Relaxed structures from a DFT study of HexSH adsorbed on TiN(111), with a full layer of O in the places of the next N, and H on one O in three

They can include metastable forms and reference structures, such as a clean host or a free molecule. Learned potentials proposed many of the starting structures, and made any amorphous part.

A slab (C6H21N63O42STi84), relaxed in vdW-DF2 with the first 84 atoms held:
217
Lattice="14.0279 0 0 -7.014 12.1485 0 0 0 34.8432" pbc="T T F"
O 4.676 0 5.124
O 1.669 0.579 5.124
O 12.692 1.157 5.124
O 9.686 1.736 5.124
O 6.68 2.314 5.124
O 3.674 2.892 5.124
O 0.668 3.471 5.124
O -2.338 4.049 5.124
O 8.684 4.628 5.124
O 5.678 5.206 5.124
O 2.672 5.785 5.124
O -0.334 6.364 5.124
O -3.34 6.942 5.124
O 7.682 7.52 5.124
O 4.676 8.099 5.124
O 1.67 8.677 5.124
O -1.336 9.256 5.124
O -4.342 9.835 5.124
O 6.68 10.413 5.124
O 3.674 10.992 5.124
O 0.668 11.57 5.124
Ti 9.352 0 6.098
Ti 6.346 0.579 6.098
Ti 3.34 1.157 6.098
Ti 0.334 1.736 6.098
Ti 11.356 2.314 6.098
Ti 8.35 2.892 6.098
Ti 5.344 3.471 6.098
Ti 2.338 4.049 6.098
Ti -0.668 4.628 6.098
Ti 10.354 5.206 6.098
Ti 7.348 5.785 6.098
Ti 4.342 6.364 6.098
Ti 1.336 6.942 6.098
Ti -1.67 7.52 6.098
Ti -4.676 8.099 6.098
Ti 6.346 8.677 6.098
Ti 3.34 9.256 6.098
Ti 0.334 9.835 6.098
Ti -2.672 10.413 6.098
Ti -5.678 10.992 6.098
Ti 5.344 11.57 6.098
N 0 0 7.348
N 11.022 0.579 7.348
N 8.016 1.157 7.348
N 5.01 1.736 7.348
N 2.005 2.314 7.348
N -1.002 2.892 7.348
N 10.02 3.471 7.348
N 7.014 4.049 7.348
N 4.008 4.628 7.348
N 1.002 5.206 7.348
N -2.004 5.785 7.348
N 9.018 6.364 7.348
N 6.013 6.942 7.348
N 3.006 7.52 7.348
N 0 8.099 7.348
N -3.006 8.677 7.348
N 8.016 9.256 7.348
N 5.01 9.835 7.348
N 2.005 10.413 7.348
N -1.002 10.992 7.348
N -4.008 11.57 7.348
Ti 4.676 0 8.597
Ti 1.669 0.579 8.597
Ti 12.692 1.157 8.597
Ti 9.686 1.736 8.597
Ti 6.68 2.314 8.597
Ti 3.674 2.892 8.597
Ti 0.668 3.471 8.597
Ti -2.338 4.049 8.597
Ti 8.684 4.628 8.597
Ti 5.678 5.206 8.597
Ti 2.672 5.785 8.597
Ti -0.334 6.364 8.597
Ti -3.34 6.942 8.597
Ti 7.682 7.52 8.597
Ti 4.676 8.099 8.597
Ti 1.67 8.677 8.597
Ti -1.336 9.256 8.597
Ti -4.342 9.835 8.597
Ti 6.68 10.413 8.597
Ti 3.674 10.992 8.597
Ti 0.668 11.57 8.597
N 9.351 0.002 9.85
N 6.353 0.579 9.85
N 3.342 1.152 9.849
N 8.352 2.888 9.85
N 5.343 3.474 9.85
N 10.353 5.208 9.85
N 7.355 5.786 9.85
N -4.674 8.094 9.85
N -2.674 10.415 9.85
N 0.333 1.737 9.85
N 11.363 2.314 9.851
N 2.345 4.05 9.85
N -0.666 4.622 9.85
N 4.344 6.359 9.85
N 1.334 6.944 9.851
N -1.663 7.521 9.851
N 6.344 8.679 9.851
N 3.347 9.256 9.85
N 0.336 9.829 9.85
N -5.671 10.992 9.85
N 5.346 11.565 9.85
Ti 11.026 0.577 11.096
Ti 8.022 1.156 11.127
Ti 5.016 1.734 11.092
Ti 2.009 2.313 11.094
Ti -0.997 2.89 11.128
Ti 10.027 3.468 11.095
Ti 7.019 4.048 11.095
Ti 4.011 4.627 11.127
Ti 1.008 5.203 11.095
Ti -1.998 5.782 11.095
Ti 9.023 6.363 11.128
Ti 6.017 6.938 11.096
Ti 3.011 7.519 11.095
Ti 0.005 8.098 11.129
Ti -3 8.675 11.094
Ti 8.021 9.255 11.095
Ti 5.014 9.834 11.129
Ti 2.009 10.409 11.095
Ti -0.998 10.989 11.093
Ti -4.003 11.57 11.127
Ti -7.008 12.145 11.095
N 1.681 0.569 12.364
N 12.697 1.165 12.366
N 9.681 1.73 12.364
N 6.691 2.305 12.361
N 3.679 2.901 12.363
N 0.662 3.466 12.365
N -2.327 4.04 12.366
N 8.688 4.635 12.363
N 5.673 5.203 12.365
N 2.684 5.776 12.366
N -0.329 6.371 12.366
N -3.344 6.938 12.361
N 7.692 7.512 12.363
N 4.681 8.107 12.366
N 1.663 8.672 12.366
N -1.325 9.247 12.366
N -4.337 9.842 12.365
N 6.674 10.408 12.366
N 3.686 10.982 12.365
N 0.674 11.576 12.363
N -2.345 12.142 12.361
Ti 6.258 0.546 13.575
Ti 3.361 1.245 13.573
Ti 0.41 1.673 13.578
Ti 11.267 2.285 13.584
Ti 8.372 2.981 13.576
Ti 5.419 3.41 13.571
Ti 2.251 4.016 13.584
Ti -0.651 4.719 13.582
Ti 10.419 5.151 13.575
Ti 7.269 5.757 13.59
Ti 4.364 6.453 13.581
Ti 1.41 6.879 13.579
Ti -1.76 7.487 13.586
Ti -4.659 8.181 13.584
Ti 6.42 8.615 13.579
Ti 3.252 9.223 13.583
Ti 0.353 9.925 13.582
Ti -2.601 10.349 13.579
Ti -5.764 10.958 13.584
Ti 5.365 11.662 13.582
Ti 2.414 12.085 13.575
O 11.027 0.577 14.608
O 5.018 1.734 14.602
O 2.013 2.31 14.608
O 10.024 3.47 14.616
O 7.02 4.044 14.608
O 1.008 5.202 14.606
O -2.001 5.78 14.608
O 6.017 6.938 14.608
O 3.012 7.517 14.607
O -3 8.674 14.605
O 8.022 9.253 14.605
O 2.009 10.411 14.606
O -0.998 10.992 14.607
O -7.007 12.146 14.607
O 8.02 1.148 14.711
O -0.996 2.889 14.723
O 4.014 4.623 14.724
O 9.022 6.365 14.701
O 0.003 8.095 14.722
O 5.015 9.831 14.721
O -4.003 11.567 14.716
H 8.024 1.13 15.682
H -0.984 2.886 15.693
H 4.011 4.626 15.694
H 9.101 6.382 15.687
H 0 8.091 15.692
H 5.018 9.828 15.691
H -3.997 11.579 15.687
H 3.538 1.237 17.006
H 5.522 2.904 17.011
H 7.413 4.568 17.012
H 5.96 0.464 17.084
H 9.799 3.826 17.203
H 7.922 2.121 17.318
S 9.883 6.122 17.803
H -3.28 11.81 17.816
C 3.966 0.731 17.876
C 5.489 0.957 17.943
C 5.871 2.451 17.946
C 7.789 4.177 17.961
C 9.313 4.358 18.025
C 7.387 2.691 18.09
H 8.973 6.69 18.624
H 5.891 0.474 18.842
H 3.467 1.123 18.767
H 5.349 2.961 18.766
H 7.316 4.752 18.766
H 9.719 3.991 18.968
H 7.733 2.292 19.051
